Relaxed structures from a DFT study of the etch step *PtCl2 + *Cl → PtCl3(g) (the Pt is an adatom, and takes Cl from the terrace) on Pt(111) with 3.7 Cl per nm² on its terrace

They can include metastable forms and reference structures, such as a clean host or a free molecule. Learned potentials proposed many of the starting structures, and made any amorphous part.

A slab (Cl6Pt65), relaxed in r2SCAN+rVV10 with the first 32 atoms held:
71
Lattice="11.1024 0 0 -5.5512 9.615 0 0 0 22.5" pbc="T T F"
Pt 0 1.603 6
Pt 2.776 1.603 6
Pt 5.551 1.603 6
Pt 8.327 1.603 6
Pt -1.388 4.006 6
Pt 1.388 4.006 6
Pt 4.163 4.006 6
Pt 6.939 4.006 6
Pt -2.776 6.41 6
Pt 0 6.41 6
Pt 2.776 6.41 6
Pt 5.551 6.41 6
Pt -4.163 8.814 6
Pt -1.388 8.814 6
Pt 1.388 8.814 6
Pt 4.163 8.814 6
Pt 1.388 0.801 8.266
Pt 4.163 0.801 8.266
Pt 6.939 0.801 8.266
Pt 9.715 0.801 8.266
Pt 0 3.205 8.266
Pt 2.776 3.205 8.266
Pt 5.551 3.205 8.266
Pt 8.327 3.205 8.266
Pt -1.388 5.609 8.266
Pt 1.388 5.609 8.266
Pt 4.163 5.609 8.266
Pt 6.939 5.609 8.266
Pt -2.776 8.012 8.266
Pt 0 8.012 8.266
Pt 2.776 8.012 8.266
Pt 5.551 8.012 8.266
Pt 2.781 0.019 10.488
Pt 8.329 0.011 10.492
Pt -1.366 2.404 10.508
Pt 1.364 2.429 10.529
Pt 4.175 2.425 10.485
Pt 6.944 2.447 10.51
Pt -2.776 4.831 10.465
Pt 0.009 4.844 10.494
Pt 2.786 4.831 10.481
Pt 5.542 4.836 10.514
Pt -1.39 7.231 10.539
Pt 1.39 7.24 10.522
Pt -4.171 7.252 10.493
Pt 4.173 7.234 10.586
Pt 0.009 9.603 10.606
Pt -0.005 0.008 10.651
Pt 2.812 1.71 12.73
Pt -1.386 4.079 12.728
Pt -2.71 6.495 12.704
Pt 5.574 1.702 12.817
Pt 8.345 1.694 12.754
Pt 1.396 4.039 12.755
Pt 6.979 3.988 12.771
Pt 4.224 4.053 12.794
Pt 2.781 6.429 12.786
Pt -0.005 6.525 12.81
Pt 5.499 6.55 12.786
Pt -4.169 8.968 12.842
Pt 0.01 1.749 12.936
Pt -1.34 8.991 12.867
Pt 1.381 8.957 12.862
Pt 4.194 8.98 12.892
Cl 6.945 5.723 14.583
Cl -2.742 8.927 14.813
Cl 2.781 8.86 14.827
Pt 2.004 5.186 15.038
Cl 0.006 1.949 15.207
Cl 3.933 4.014 15.187
Cl 0.046 6.322 15.187

A slab (Cl6Pt65), relaxed in r2SCAN+rVV10 with the first 32 atoms held:
71
Lattice="11.1024 0 0 -5.5512 9.615 0 0 0 22.5" pbc="T T F"
Pt 0 1.603 6
Pt 2.776 1.603 6
Pt 5.551 1.603 6
Pt 8.327 1.603 6
Pt -1.388 4.006 6
Pt 1.388 4.006 6
Pt 4.163 4.006 6
Pt 6.939 4.006 6
Pt -2.776 6.41 6
Pt 0 6.41 6
Pt 2.776 6.41 6
Pt 5.551 6.41 6
Pt -4.163 8.814 6
Pt -1.388 8.814 6
Pt 1.388 8.814 6
Pt 4.163 8.814 6
Pt 1.388 0.801 8.266
Pt 4.163 0.801 8.266
Pt 6.939 0.801 8.266
Pt 9.715 0.801 8.266
Pt 0 3.205 8.266
Pt 2.776 3.205 8.266
Pt 5.551 3.205 8.266
Pt 8.327 3.205 8.266
Pt -1.388 5.609 8.266
Pt 1.388 5.609 8.266
Pt 4.163 5.609 8.266
Pt 6.939 5.609 8.266
Pt -2.776 8.012 8.266
Pt 0 8.012 8.266
Pt 2.776 8.012 8.266
Pt 5.551 8.012 8.266
Pt -1.368 2.394 10.535
Pt 4.173 2.393 10.548
Pt 6.956 2.394 10.458
Pt -2.745 4.793 10.49
Pt 2.767 4.785 10.508
Pt 5.533 4.789 10.502
Pt 6.949 7.174 10.465
Pt -5.538 9.608 10.491
Pt -2.76 9.61 10.478
Pt 0.015 9.59 10.494
Pt 2.798 9.596 10.493
Pt -0.001 4.783 10.582
Pt -1.352 7.207 10.556
Pt 1.401 7.197 10.55
Pt 4.152 7.209 10.579
Pt 1.393 2.39 10.659
Pt 5.55 1.612 12.695
Pt 8.425 1.623 12.687
Pt 6.99 3.99 12.736
Pt -4.122 8.685 12.706
Pt 1.444 8.67 12.744
Pt 4.25 3.973 12.848
Pt -2.773 6.334 12.792
Pt 2.901 6.341 12.841
Pt 5.653 6.331 12.815
Pt -1.399 8.698 12.793
Pt 4.26 8.678 12.824
Pt 0.087 1.543 12.874
Pt 2.773 1.533 12.855
Pt -1.33 3.986 12.892
Pt 1.458 3.955 12.894
Pt -0.001 6.353 12.874
Cl 6.976 0.736 14.536
Cl 3.464 0.322 14.805
Cl 10.479 0.305 14.799
Cl -1.897 3.821 15.108
Pt 2.152 5.253 15.114
Cl 4.076 4.06 15.241
Cl 0.277 6.511 15.243

A slab (Cl6Pt65), relaxed in r2SCAN+rVV10 with the first 32 atoms held:
71
Lattice="11.1024 0 0 -5.5512 9.615 0 0 0 22.5" pbc="T T F"
Pt 0 1.603 6
Pt 2.776 1.603 6
Pt 5.551 1.603 6
Pt 8.327 1.603 6
Pt -1.388 4.006 6
Pt 1.388 4.006 6
Pt 4.163 4.006 6
Pt 6.939 4.006 6
Pt -2.776 6.41 6
Pt 0 6.41 6
Pt 2.776 6.41 6
Pt 5.551 6.41 6
Pt -4.163 8.814 6
Pt -1.388 8.814 6
Pt 1.388 8.814 6
Pt 4.163 8.814 6
Pt 1.388 0.801 8.266
Pt 4.163 0.801 8.266
Pt 6.939 0.801 8.266
Pt 9.715 0.801 8.266
Pt 0 3.205 8.266
Pt 2.776 3.205 8.266
Pt 5.551 3.205 8.266
Pt 8.327 3.205 8.266
Pt -1.388 5.609 8.266
Pt 1.388 5.609 8.266
Pt 4.163 5.609 8.266
Pt 6.939 5.609 8.266
Pt -2.776 8.012 8.266
Pt 0 8.012 8.266
Pt 2.776 8.012 8.266
Pt 5.551 8.012 8.266
Pt 2.774 0.03 10.511
Pt 4.173 2.401 10.495
Pt 6.944 2.377 10.547
Pt 9.7 2.391 10.479
Pt 0.014 4.775 10.499
Pt 8.308 4.826 10.514
Pt -1.415 7.21 10.472
Pt 1.383 7.203 10.484
Pt 4.162 7.211 10.549
Pt 6.913 7.184 10.519
Pt -5.531 9.593 10.504
Pt 2.764 9.604 10.494
Pt 1.367 2.396 10.55
Pt 2.765 4.822 10.56
Pt 5.513 4.794 10.551
Pt -0.009 9.591 10.611
Pt -0.083 6.366 12.708
Pt 4.151 8.719 12.726
Pt -4.224 8.814 12.743
Pt 0.051 1.642 12.758
Pt 2.801 1.568 12.802
Pt 8.271 1.632 12.777
Pt -1.434 3.973 12.765
Pt 4.181 3.977 12.82
Pt 6.931 3.983 12.81
Pt -2.794 6.294 12.791
Pt 2.709 6.308 12.822
Pt -1.35 8.806 12.786
Pt 1.359 8.77 12.815
Pt 5.572 1.598 12.868
Pt 1.298 4.024 12.862
Pt 5.537 6.339 12.885
Cl 9.75 0.811 14.601
Cl -2.695 8.026 14.628
Cl 1.999 7.583 14.799
Pt 3.408 2.814 15.079
Cl 5.389 1.724 15.244
Cl 1.425 3.89 15.242
Cl 5.464 6.263 15.168

A slab (Cl6Pt65), relaxed in r2SCAN+rVV10 with the first 32 atoms held:
71
Lattice="11.1024 0 0 -5.5512 9.615 0 0 0 25" pbc="T T F"
Pt 0 1.603 6
Pt 2.776 1.603 6
Pt 5.551 1.603 6
Pt 8.327 1.603 6
Pt -1.388 4.006 6
Pt 1.388 4.006 6
Pt 4.163 4.006 6
Pt 6.939 4.006 6
Pt -2.776 6.41 6
Pt 0 6.41 6
Pt 2.776 6.41 6
Pt 5.551 6.41 6
Pt -4.163 8.814 6
Pt -1.388 8.814 6
Pt 1.388 8.814 6
Pt 4.163 8.814 6
Pt 1.388 0.801 8.266
Pt 4.163 0.801 8.266
Pt 6.939 0.801 8.266
Pt 9.715 0.801 8.266
Pt 0 3.205 8.266
Pt 2.776 3.205 8.266
Pt 5.551 3.205 8.266
Pt 8.327 3.205 8.266
Pt -1.388 5.609 8.266
Pt 1.388 5.609 8.266
Pt 4.163 5.609 8.266
Pt 6.939 5.609 8.266
Pt -2.776 8.012 8.266
Pt 0 8.012 8.266
Pt 2.776 8.012 8.266
Pt 5.551 8.012 8.266
Pt 2.774 0.03 10.51
Pt 4.173 2.402 10.495
Pt 6.944 2.377 10.547
Pt 9.7 2.391 10.479
Pt 0.013 4.775 10.5
Pt 8.308 4.824 10.512
Pt -1.415 7.21 10.472
Pt 1.383 7.203 10.484
Pt 4.162 7.211 10.549
Pt 6.912 7.184 10.518
Pt -5.532 9.594 10.504
Pt 2.764 9.604 10.494
Pt 1.367 2.396 10.55
Pt 2.764 4.822 10.56
Pt 5.514 4.794 10.551
Pt -0.009 9.591 10.611
Pt -0.083 6.368 12.708
Pt 4.152 8.719 12.726
Pt -4.223 8.815 12.743
Pt 0.052 1.642 12.758
Pt 2.801 1.57 12.801
Pt 8.27 1.632 12.778
Pt -1.435 3.974 12.764
Pt 4.181 3.978 12.82
Pt 6.931 3.984 12.809
Pt -2.795 6.295 12.789
Pt 2.709 6.308 12.822
Pt -1.352 8.808 12.786
Pt 1.359 8.771 12.814
Pt 5.572 1.599 12.869
Pt 1.296 4.026 12.862
Pt 5.538 6.34 12.885
Cl 9.751 0.813 14.601
Cl -2.693 8.032 14.629
Cl 1.998 7.584 14.798
Pt 3.408 2.815 15.078
Cl 5.388 1.724 15.244
Cl 1.427 3.895 15.242
Cl 5.47 6.27 15.168

A slab (Cl3Pt64), relaxed in r2SCAN+rVV10 with the first 32 atoms held:
67
Lattice="11.1024 0 0 -5.5512 9.615 0 0 0 25" pbc="T T F"
Pt 0 1.603 6
Pt 2.776 1.603 6
Pt 5.551 1.603 6
Pt 8.327 1.603 6
Pt -1.388 4.006 6
Pt 1.388 4.006 6
Pt 4.163 4.006 6
Pt 6.939 4.006 6
Pt -2.776 6.41 6
Pt 0 6.41 6
Pt 2.776 6.41 6
Pt 5.551 6.41 6
Pt -4.163 8.814 6
Pt -1.388 8.814 6
Pt 1.388 8.814 6
Pt 4.163 8.814 6
Pt 1.388 0.801 8.266
Pt 4.163 0.801 8.266
Pt 6.939 0.801 8.266
Pt 9.715 0.801 8.266
Pt 0 3.205 8.266
Pt 2.776 3.205 8.266
Pt 5.551 3.205 8.266
Pt 8.327 3.205 8.266
Pt -1.388 5.609 8.266
Pt 1.388 5.609 8.266
Pt 4.163 5.609 8.266
Pt 6.939 5.609 8.266
Pt -2.776 8.012 8.266
Pt 0 8.012 8.266
Pt 2.776 8.012 8.266
Pt 5.551 8.012 8.266
Pt 2.782 0.038 10.503
Pt 8.325 0.027 10.511
Pt -1.386 2.411 10.505
Pt 4.163 2.432 10.492
Pt -2.786 4.83 10.49
Pt 0.009 4.828 10.488
Pt 2.776 4.847 10.533
Pt 5.546 4.81 10.491
Pt -4.162 7.239 10.495
Pt -1.391 7.247 10.498
Pt 1.393 7.246 10.502
Pt 4.162 7.235 10.485
Pt 0.018 0.003 10.588
Pt 5.542 0.012 10.606
Pt 1.348 2.41 10.552
Pt 6.968 2.403 10.555
Pt -2.782 6.411 12.742
Pt 5.561 6.443 12.746
Pt -0.016 6.468 12.745
Pt 4.22 8.872 12.738
Pt 2.802 1.737 12.784
Pt 5.521 1.756 12.838
Pt 8.262 1.773 12.832
Pt -1.382 4.124 12.75
Pt 1.394 4.087 12.82
Pt 4.176 4.063 12.829
Pt 6.9 4.11 12.819
Pt 2.774 6.366 12.777
Pt -4.187 8.928 12.818
Pt -1.365 8.942 12.841
Pt 1.315 8.942 12.805
Pt 0.047 1.776 12.873
Cl 2.731 8.056 14.586
Cl -2.792 8.535 14.743
Cl 9.7 1.696 14.796

A slab (Cl3Pt64), relaxed in r2SCAN+rVV10 with the first 32 atoms held:
67
Lattice="11.1024 0 0 -5.5512 9.615 0 0 0 25" pbc="T T F"
Pt 0 1.603 6
Pt 2.776 1.603 6
Pt 5.551 1.603 6
Pt 8.327 1.603 6
Pt -1.388 4.006 6
Pt 1.388 4.006 6
Pt 4.163 4.006 6
Pt 6.939 4.006 6
Pt -2.776 6.41 6
Pt 0 6.41 6
Pt 2.776 6.41 6
Pt 5.551 6.41 6
Pt -4.163 8.814 6
Pt -1.388 8.814 6
Pt 1.388 8.814 6
Pt 4.163 8.814 6
Pt 1.388 0.801 8.266
Pt 4.163 0.801 8.266
Pt 6.939 0.801 8.266
Pt 9.715 0.801 8.266
Pt 0 3.205 8.266
Pt 2.776 3.205 8.266
Pt 5.551 3.205 8.266
Pt 8.327 3.205 8.266
Pt -1.388 5.609 8.266
Pt 1.388 5.609 8.266
Pt 4.163 5.609 8.266
Pt 6.939 5.609 8.266
Pt -2.776 8.012 8.266
Pt 0 8.012 8.266
Pt 2.776 8.012 8.266
Pt 5.551 8.012 8.266
Pt 5.539 0.014 10.544
Pt 1.371 2.399 10.499
Pt 4.144 2.396 10.515
Pt 6.933 2.399 10.5
Pt 9.711 2.403 10.487
Pt 2.779 4.791 10.528
Pt 5.551 4.807 10.487
Pt 8.309 4.786 10.536
Pt -4.158 7.216 10.492
Pt -1.391 7.2 10.497
Pt 1.367 7.208 10.503
Pt 4.158 7.212 10.49
Pt 2.742 9.586 10.538
Pt 5.544 9.604 10.492
Pt 2.784 0.006 10.592
Pt 0.024 4.815 10.593
Pt 4.106 4.08 12.725
Pt -0.076 1.534 12.77
Pt 2.674 1.519 12.83
Pt 5.538 1.5 12.755
Pt 8.351 1.598 12.773
Pt -1.416 3.95 12.827
Pt 7.008 4.046 12.787
Pt -0.034 6.306 12.807
Pt -2.815 6.41 12.782
Pt 2.772 6.436 12.761
Pt 5.534 6.421 12.776
Pt -4.251 8.755 12.833
Pt -1.516 8.793 12.812
Pt 1.487 8.825 12.813
Pt 4.181 8.787 12.82
Pt 1.303 3.969 12.863
Cl 5.592 3.156 14.578
Cl -0.019 7.964 14.61
Cl 2.066 2.787 14.812

A slab (Cl3Pt64), relaxed in r2SCAN+rVV10 with the first 32 atoms held:
67
Lattice="11.1024 0 0 -5.5512 9.615 0 0 0 25" pbc="T T F"
Pt 0 1.603 6
Pt 2.776 1.603 6
Pt 5.551 1.603 6
Pt 8.327 1.603 6
Pt -1.388 4.006 6
Pt 1.388 4.006 6
Pt 4.163 4.006 6
Pt 6.939 4.006 6
Pt -2.776 6.41 6
Pt 0 6.41 6
Pt 2.776 6.41 6
Pt 5.551 6.41 6
Pt -4.163 8.814 6
Pt -1.388 8.814 6
Pt 1.388 8.814 6
Pt 4.163 8.814 6
Pt 1.388 0.801 8.266
Pt 4.163 0.801 8.266
Pt 6.939 0.801 8.266
Pt 9.715 0.801 8.266
Pt 0 3.205 8.266
Pt 2.776 3.205 8.266
Pt 5.551 3.205 8.266
Pt 8.327 3.205 8.266
Pt -1.388 5.609 8.266
Pt 1.388 5.609 8.266
Pt 4.163 5.609 8.266
Pt 6.939 5.609 8.266
Pt -2.776 8.012 8.266
Pt 0 8.012 8.266
Pt 2.776 8.012 8.266
Pt 5.551 8.012 8.266
Pt -1.388 2.404 10.499
Pt 1.391 2.406 10.516
Pt 4.163 2.43 10.537
Pt 6.936 2.406 10.516
Pt 0.005 4.813 10.516
Pt 2.764 4.803 10.538
Pt 5.562 4.803 10.538
Pt 8.321 4.813 10.517
Pt -1.388 7.216 10.491
Pt 1.413 7.2 10.543
Pt 4.163 7.203 10.505
Pt 6.914 7.2 10.543
Pt -5.544 9.612 10.495
Pt -2.771 9.609 10.494
Pt -0.005 9.609 10.494
Pt 2.768 9.612 10.495
Pt 2.77 1.545 12.785
Pt 5.557 1.545 12.784
Pt -0.01 1.576 12.778
Pt 8.337 1.576 12.778
Pt 4.163 3.891 12.78
Pt -1.388 4.017 12.765
Pt 1.35 3.983 12.833
Pt 6.976 3.982 12.833
Pt -2.728 6.446 12.795
Pt -0.049 6.446 12.794
Pt 2.674 6.494 12.789
Pt 5.653 6.494 12.789
Pt -1.388 8.818 12.817
Pt -4.134 8.85 12.807
Pt 1.358 8.85 12.807
Pt 4.163 8.851 12.765
Cl 4.163 5.649 14.516
Cl 1.15 3.824 15.104
Cl 7.172 3.816 15.105

A slab (Cl6Pt65), relaxed in r2SCAN+rVV10 with the first 32 atoms held:
71
Lattice="11.1024 0 0 -5.5512 9.615 0 0 0 25" pbc="T T F"
Pt 0 1.603 6
Pt 2.776 1.603 6
Pt 5.551 1.603 6
Pt 8.327 1.603 6
Pt -1.388 4.006 6
Pt 1.388 4.006 6
Pt 4.163 4.006 6
Pt 6.939 4.006 6
Pt -2.776 6.41 6
Pt 0 6.41 6
Pt 2.776 6.41 6
Pt 5.551 6.41 6
Pt -4.163 8.814 6
Pt -1.388 8.814 6
Pt 1.388 8.814 6
Pt 4.163 8.814 6
Pt 1.388 0.801 8.266
Pt 4.163 0.801 8.266
Pt 6.939 0.801 8.266
Pt 9.715 0.801 8.266
Pt 0 3.205 8.266
Pt 2.776 3.205 8.266
Pt 5.551 3.205 8.266
Pt 8.327 3.205 8.266
Pt -1.388 5.609 8.266
Pt 1.388 5.609 8.266
Pt 4.163 5.609 8.266
Pt 6.939 5.609 8.266
Pt -2.776 8.012 8.266
Pt 0 8.012 8.266
Pt 2.776 8.012 8.266
Pt 5.551 8.012 8.266
Pt 0.016 0.017 10.499
Pt 5.548 0.023 10.48
Pt 8.329 0.014 10.464
Pt -1.378 2.422 10.508
Pt 4.154 2.429 10.52
Pt 6.949 2.417 10.522
Pt -2.768 4.808 10.5
Pt 2.795 4.818 10.53
Pt -4.159 7.217 10.48
Pt -1.357 7.229 10.468
Pt 1.416 7.202 10.506
Pt 4.171 7.222 10.546
Pt 2.762 0.023 10.558
Pt 1.387 2.415 10.571
Pt 0.013 4.789 10.58
Pt 5.564 4.811 10.642
Pt 8.25 1.64 12.715
Pt -2.668 6.477 12.703
Pt 4.161 8.787 12.697
Pt 5.555 1.624 12.791
Pt 0.109 1.702 12.767
Pt -1.284 4.132 12.83
Pt 5.622 6.399 12.844
Pt 0.037 6.509 12.809
Pt -4.038 8.838 12.794
Pt -1.299 8.842 12.808
Pt 1.375 8.861 12.755
Pt 2.859 1.605 12.868
Pt 4.171 4.039 12.905
Pt 1.444 4.101 12.894
Pt 6.932 4.055 12.87
Pt 2.77 6.474 12.853
Cl 9.772 0.848 14.546
Cl 8.363 4.074 14.787
Cl 6.324 7.622 14.785
Cl 2.829 1.745 15.211
Pt 2.799 4.037 15.175
Cl 2.77 6.332 15.197
Cl 2.798 4.049 17.443

A slab (Cl6Pt65), relaxed in r2SCAN+rVV10 with the first 32 atoms held:
71
Lattice="11.1024 0 0 -5.5512 9.615 0 0 0 25" pbc="T T F"
Pt 0 1.603 6
Pt 2.776 1.603 6
Pt 5.551 1.603 6
Pt 8.327 1.603 6
Pt -1.388 4.006 6
Pt 1.388 4.006 6
Pt 4.163 4.006 6
Pt 6.939 4.006 6
Pt -2.776 6.41 6
Pt 0 6.41 6
Pt 2.776 6.41 6
Pt 5.551 6.41 6
Pt -4.163 8.814 6
Pt -1.388 8.814 6
Pt 1.388 8.814 6
Pt 4.163 8.814 6
Pt 1.388 0.801 8.266
Pt 4.163 0.801 8.266
Pt 6.939 0.801 8.266
Pt 9.715 0.801 8.266
Pt 0 3.205 8.266
Pt 2.776 3.205 8.266
Pt 5.551 3.205 8.266
Pt 8.327 3.205 8.266
Pt -1.388 5.609 8.266
Pt 1.388 5.609 8.266
Pt 4.163 5.609 8.266
Pt 6.939 5.609 8.266
Pt -2.776 8.012 8.266
Pt 0 8.012 8.266
Pt 2.776 8.012 8.266
Pt 5.551 8.012 8.266
Pt 0.022 0.024 10.525
Pt 2.775 0.042 10.495
Pt 5.539 0.038 10.545
Pt 8.306 0.046 10.519
Pt -1.403 2.43 10.489
Pt 4.167 2.445 10.496
Pt 0.013 4.834 10.51
Pt 2.754 4.841 10.516
Pt 5.553 4.841 10.481
Pt -2.787 4.871 10.522
Pt -4.167 7.249 10.495
Pt -1.361 7.229 10.504
Pt 4.132 7.24 10.511
Pt 1.391 7.259 10.524
Pt 1.374 2.421 10.607
Pt 6.94 2.42 10.622
Pt -1.396 4.132 12.745
Pt -1.334 8.93 12.712
Pt 4.146 8.875 12.741
Pt 0.006 1.764 12.833
Pt 2.758 1.769 12.811
Pt 4.173 4.202 12.753
Pt 6.897 4.186 12.839
Pt -2.779 6.434 12.781
Pt 0.01 6.53 12.82
Pt 5.521 6.52 12.777
Pt -4.256 8.947 12.774
Pt 1.418 8.999 12.832
Pt 5.571 1.833 12.873
Pt 8.281 1.813 12.867
Pt 1.399 4.153 12.853
Pt 2.771 6.551 12.876
Cl -2.822 8.114 14.589
Cl 9.712 1.501 14.78
Cl 4.149 1.749 14.806
Pt 1.343 6.533 15.143
Cl 1.356 4.244 15.194
Cl 1.343 8.821 15.166
Cl 1.179 6.552 17.404

A slab (Cl6Pt65), relaxed in r2SCAN+rVV10 with the first 32 atoms held:
71
Lattice="11.1024 0 0 -5.5512 9.615 0 0 0 25" pbc="T T F"
Pt 0 1.603 6
Pt 2.776 1.603 6
Pt 5.551 1.603 6
Pt 8.327 1.603 6
Pt -1.388 4.006 6
Pt 1.388 4.006 6
Pt 4.163 4.006 6
Pt 6.939 4.006 6
Pt -2.776 6.41 6
Pt 0 6.41 6
Pt 2.776 6.41 6
Pt 5.551 6.41 6
Pt -4.163 8.814 6
Pt -1.388 8.814 6
Pt 1.388 8.814 6
Pt 4.163 8.814 6
Pt 1.388 0.801 8.266
Pt 4.163 0.801 8.266
Pt 6.939 0.801 8.266
Pt 9.715 0.801 8.266
Pt 0 3.205 8.266
Pt 2.776 3.205 8.266
Pt 5.551 3.205 8.266
Pt 8.327 3.205 8.266
Pt -1.388 5.609 8.266
Pt 1.388 5.609 8.266
Pt 4.163 5.609 8.266
Pt 6.939 5.609 8.266
Pt -2.776 8.012 8.266
Pt 0 8.012 8.266
Pt 2.776 8.012 8.266
Pt 5.551 8.012 8.266
Pt 5.552 0.006 10.542
Pt -1.374 2.414 10.48
Pt 4.141 2.4 10.495
Pt 6.938 2.406 10.473
Pt 0.016 4.817 10.517
Pt 5.538 4.801 10.487
Pt 8.306 4.795 10.525
Pt 1.381 7.204 10.535
Pt 6.945 7.183 10.482
Pt -2.772 9.597 10.48
Pt 2.765 9.595 10.516
Pt 5.537 9.603 10.481
Pt 1.379 2.387 10.61
Pt 2.786 4.795 10.567
Pt -1.363 7.219 10.58
Pt 4.132 7.22 10.583
Pt 5.557 1.537 12.71
Pt 8.306 1.641 12.694
Pt -4.189 8.716 12.716
Pt -0.004 1.585 12.802
Pt 2.727 1.557 12.8
Pt -1.384 4.017 12.783
Pt 4.09 4.053 12.772
Pt 7.017 4.055 12.788
Pt -2.771 6.378 12.837
Pt 5.571 6.361 12.783
Pt -1.453 8.705 12.841
Pt 4.199 8.703 12.827
Pt 1.401 8.815 12.831
Pt 1.34 3.986 12.873
Pt -0.019 6.397 12.894
Pt 2.736 6.419 12.898
Cl 5.536 3.248 14.59
Cl 10.157 0.533 14.747
Cl 3.411 0.369 14.791
Cl 1.35 4.101 15.217
Pt 1.355 6.394 15.174
Cl 1.356 8.69 15.176
Cl 1.346 6.423 17.439
